Relaxed structures from a DFT study of Mg on Ta's site in TaN (P-6m2)

They can include metastable forms and reference structures, such as a clean host or a free molecule. Learned potentials proposed many of the starting structures, and made any amorphous part.

A periodic cell (MgN48Ta47), relaxed in PBEsol:
96
Lattice="0 -10.1294 0 -8.7723 5.0647 0 0 0 -11.4834" pbc="T T T"
N -4.392 -5.913 -10.053
N -7.31 -0.837 -10.053
N -1.455 -0.848 -10.053
N -2.916 -8.443 -10.047
N -0.002 -8.434 -10.047
N -7.31 -5.879 -10.011
N -1.467 -5.915 -10.047
N -5.846 -3.369 -10.047
N -2.932 -3.379 -10.047
N -0.026 -3.392 -10.011
N -4.38 -0.85 -10.047
N -5.822 1.673 -10.011
Ta -1.462 -7.597 -8.612
Ta -8.763 -5.063 -8.617
Ta -5.857 -5.062 -8.617
Ta -2.929 -5.068 -8.612
Ta -0.006 -5.059 -8.617
Ta -7.31 -2.527 -8.612
Ta -4.386 -2.533 -8.612
Ta -1.46 -2.541 -8.617
Ta -5.842 0.006 -8.617
Ta -2.919 -0.003 -8.612
Ta -7.31 2.532 -8.639
Ta -4.388 2.523 -8.617
N 0.001 -8.44 -7.175
N -4.388 -5.91 -7.174
N -1.463 -5.909 -7.175
N -5.848 -3.375 -7.175
N -2.925 -3.378 -7.175
N -7.31 -0.842 -7.174
N -4.385 -0.845 -7.175
N -1.46 -0.845 -7.174
N -8.771 1.689 -7.178
N -5.849 1.689 -7.178
N -2.923 1.687 -7.175
N -7.31 4.219 -7.178
Ta -1.462 -7.597 -5.743
Ta -5.848 -5.066 -5.743
Ta -2.925 -5.065 -5.743
Ta -7.31 -2.532 -5.743
Ta -4.386 -2.533 -5.743
Ta -1.461 -2.532 -5.743
Ta -8.771 0 -5.742
Ta -5.849 0 -5.743
Ta -2.923 -0.001 -5.743
Ta 0 -0.001 -5.743
Ta -7.31 2.532 -5.742
Ta -4.387 2.533 -5.743
N 0.001 -8.44 -4.31
N -4.388 -5.91 -4.311
N -1.463 -5.909 -4.31
N -5.848 -3.375 -4.31
N -2.925 -3.378 -4.31
N -7.31 -0.842 -4.311
N -4.385 -0.845 -4.31
N -1.46 -0.845 -4.311
N -8.771 1.689 -4.307
N -5.849 1.689 -4.307
N -2.923 1.687 -4.31
N -7.31 4.219 -4.307
Ta -1.462 -7.597 -2.873
Ta -8.763 -5.062 -2.868
Ta -5.857 -5.062 -2.868
Ta -2.929 -5.068 -2.873
Ta -0.006 -5.059 -2.868
Ta -7.31 -2.527 -2.873
Ta -4.386 -2.533 -2.873
Ta -1.46 -2.541 -2.868
Ta -5.842 0.006 -2.868
Ta -2.919 -0.003 -2.873
Ta -4.388 2.523 -2.868
Ta -7.31 2.532 -2.846
N -7.31 -5.879 -1.474
N -0.026 -3.392 -1.474
N -5.822 1.673 -1.474
N -2.916 -8.443 -1.438
N -0.002 -8.434 -1.438
N -4.392 -5.913 -1.432
N -1.467 -5.915 -1.438
N -5.846 -3.369 -1.438
N -2.932 -3.379 -1.438
N -7.31 -0.837 -1.432
N -4.38 -0.85 -1.438
N -1.455 -0.848 -1.432
Ta -1.462 -7.597 -0.001
Ta -8.762 -5.068 -0.001
Ta -5.858 -5.068 -0.001
Ta -2.929 -5.068 -0.001
Ta -0.003 -5.055 -0.001
Ta -7.31 -2.527 -0.001
Ta -4.386 -2.533 -0.001
Ta -1.455 -2.54 -0.001
Ta -5.845 0.01 -0.001
Ta -2.919 -0.003 -0.001
Mg -7.31 2.532 -0.001
Ta -4.393 2.525 -0.001

A periodic cell (MgN48Ta47, net moment 2.3 μB), relaxed in r2SCAN:
96
Lattice="0 -10.1722 0 -8.8094 5.0861 0 0 0 -11.5388" pbc="T T T"
N -2.931 -8.478 -10.099
N -0.001 -8.472 -10.099
N -7.341 -5.9 -10.072
N -4.41 -5.937 -10.105
N -1.472 -5.938 -10.099
N -5.871 -3.386 -10.099
N -2.942 -3.392 -10.099
N -0.029 -3.407 -10.072
N -4.401 -0.851 -10.099
N -1.463 -0.851 -10.105
N -7.341 -0.842 -10.105
N -5.844 1.679 -10.072
Ta -1.468 -7.629 -8.653
Ta -8.801 -5.083 -8.658
Ta -5.881 -5.083 -8.658
Ta -2.942 -5.089 -8.653
Ta -0.007 -5.08 -8.658
Ta -1.466 -2.552 -8.658
Ta -7.341 -2.537 -8.653
Ta -4.405 -2.543 -8.653
Ta -5.866 0.006 -8.658
Ta -2.931 -0.003 -8.653
Ta -7.341 2.543 -8.687
Ta -4.406 2.534 -8.658
N 0.001 -8.476 -7.211
N -4.407 -5.935 -7.21
N -1.469 -5.934 -7.211
N -5.874 -3.39 -7.211
N -2.937 -3.392 -7.211
N -7.341 -0.845 -7.21
N -4.404 -0.847 -7.211
N -1.466 -0.849 -7.21
N -8.807 1.697 -7.216
N -5.875 1.697 -7.216
N -2.936 1.694 -7.211
N -7.341 4.236 -7.216
Ta -1.468 -7.629 -5.769
Ta -5.873 -5.087 -5.769
Ta -2.938 -5.087 -5.769
Ta 0.001 -5.085 -5.769
Ta -7.341 -2.542 -5.769
Ta -4.405 -2.543 -5.769
Ta -1.467 -2.543 -5.769
Ta -5.874 0.001 -5.769
Ta -2.935 -0.001 -5.769
Ta 0 -0.001 -5.769
Ta -7.341 2.543 -5.769
Ta -4.406 2.543 -5.769
N 0.001 -8.476 -4.328
N -4.407 -5.935 -4.328
N -1.469 -5.934 -4.328
N -5.874 -3.39 -4.328
N -2.937 -3.392 -4.328
N -7.341 -0.845 -4.328
N -4.404 -0.847 -4.328
N -1.466 -0.849 -4.328
N -8.807 1.697 -4.323
N -5.875 1.697 -4.323
N -2.936 1.694 -4.328
N -7.341 4.236 -4.323
Ta -1.468 -7.629 -2.885
Ta -8.801 -5.083 -2.881
Ta -5.881 -5.083 -2.881
Ta -2.942 -5.089 -2.886
Ta -0.007 -5.08 -2.881
Ta -1.466 -2.552 -2.881
Ta -7.341 -2.537 -2.886
Ta -4.405 -2.543 -2.885
Ta -5.866 0.006 -2.881
Ta -2.931 -0.003 -2.886
Ta -7.341 2.543 -2.852
Ta -4.406 2.534 -2.881
N -7.341 -5.9 -1.467
N -0.029 -3.407 -1.467
N -5.844 1.679 -1.467
N -2.931 -8.478 -1.44
N -0.001 -8.472 -1.44
N -4.41 -5.937 -1.434
N -1.472 -5.938 -1.44
N -5.871 -3.386 -1.44
N -2.942 -3.392 -1.44
N -4.401 -0.851 -1.44
N -1.463 -0.851 -1.434
N -7.341 -0.842 -1.434
Ta -1.468 -7.629 0
Ta -8.801 -5.076 0
Ta -5.882 -5.076 0
Ta -2.942 -5.089 0
Ta -0.013 -5.083 0
Ta -1.472 -2.555 0
Ta -7.341 -2.537 0
Ta -4.405 -2.543 0
Ta -5.86 0.003 0
Ta -2.931 -0.003 0
Mg -7.341 2.543 0
Ta -4.401 2.531 0

A periodic cell (MgN48Ta47, net moment 1.8 μB), relaxed in RPBE:
96
Lattice="0 -10.2686 0 -8.8929 5.1343 0 0 0 -11.6514" pbc="T T T"
N -2.957 -8.559 -10.196
N -0.002 -8.55 -10.196
N -7.411 -5.954 -10.161
N -4.453 -5.994 -10.202
N -1.487 -5.995 -10.196
N -5.926 -3.416 -10.196
N -2.971 -3.424 -10.196
N -0.031 -3.441 -10.161
N -4.442 -0.861 -10.196
N -1.475 -0.86 -10.202
N -7.411 -0.848 -10.202
N -5.898 1.694 -10.161
Ta -7.411 2.567 -8.767
Ta -1.482 -7.701 -8.738
Ta -8.884 -5.131 -8.742
Ta -5.938 -5.131 -8.742
Ta -2.97 -5.138 -8.737
Ta -0.007 -5.128 -8.742
Ta -7.411 -2.561 -8.737
Ta -4.446 -2.567 -8.738
Ta -1.48 -2.577 -8.742
Ta -5.921 0.006 -8.742
Ta -2.959 -0.003 -8.737
Ta -4.448 2.558 -8.742
N 0.001 -8.556 -7.28
N -4.448 -5.991 -7.279
N -1.484 -5.99 -7.28
N -5.929 -3.422 -7.28
N -2.965 -3.424 -7.28
N -7.411 -0.853 -7.279
N -4.445 -0.856 -7.28
N -1.48 -0.857 -7.279
N -8.891 1.712 -7.285
N -5.93 1.712 -7.285
N -2.964 1.71 -7.28
N -7.411 4.276 -7.285
Ta -1.482 -7.701 -5.826
Ta -5.929 -5.135 -5.826
Ta -2.965 -5.135 -5.826
Ta 0.001 -5.134 -5.826
Ta -7.411 -2.566 -5.826
Ta -4.446 -2.567 -5.826
Ta -1.481 -2.567 -5.826
Ta -5.929 0 -5.826
Ta -2.963 -0.001 -5.826
Ta 0 -0.001 -5.826
Ta -7.411 2.567 -5.826
Ta -4.447 2.568 -5.826
N 0.001 -8.556 -4.371
N -4.448 -5.991 -4.372
N -1.484 -5.99 -4.371
N -5.929 -3.422 -4.371
N -2.965 -3.424 -4.371
N -7.411 -0.853 -4.372
N -4.445 -0.856 -4.371
N -1.48 -0.857 -4.372
N -8.891 1.712 -4.367
N -5.93 1.712 -4.367
N -2.964 1.71 -4.371
N -7.411 4.276 -4.367
Ta -1.482 -7.701 -2.914
Ta -8.884 -5.131 -2.909
Ta -5.938 -5.131 -2.909
Ta -2.97 -5.138 -2.915
Ta -0.007 -5.128 -2.909
Ta -7.411 -2.561 -2.915
Ta -4.446 -2.567 -2.914
Ta -1.48 -2.577 -2.909
Ta -5.921 0.006 -2.909
Ta -2.959 -0.003 -2.915
Ta -7.411 2.567 -2.884
Ta -4.448 2.558 -2.909
N -2.957 -8.559 -1.456
N -0.002 -8.55 -1.456
N -7.411 -5.954 -1.49
N -1.487 -5.995 -1.456
N -5.926 -3.416 -1.456
N -2.971 -3.424 -1.456
N -0.031 -3.441 -1.49
N -4.442 -0.861 -1.456
N -5.898 1.694 -1.49
N -4.453 -5.994 -1.449
N -1.475 -0.86 -1.449
N -7.411 -0.848 -1.449
Ta -1.482 -7.701 0
Ta -8.883 -5.129 0
Ta -5.938 -5.129 0
Ta -2.97 -5.138 0
Ta -0.01 -5.129 0
Ta -7.411 -2.56 0
Ta -4.446 -2.567 0
Ta -1.482 -2.578 0
Ta -5.919 0.005 0
Ta -2.958 -0.003 0
Mg -7.411 2.567 0
Ta -4.446 2.556 0
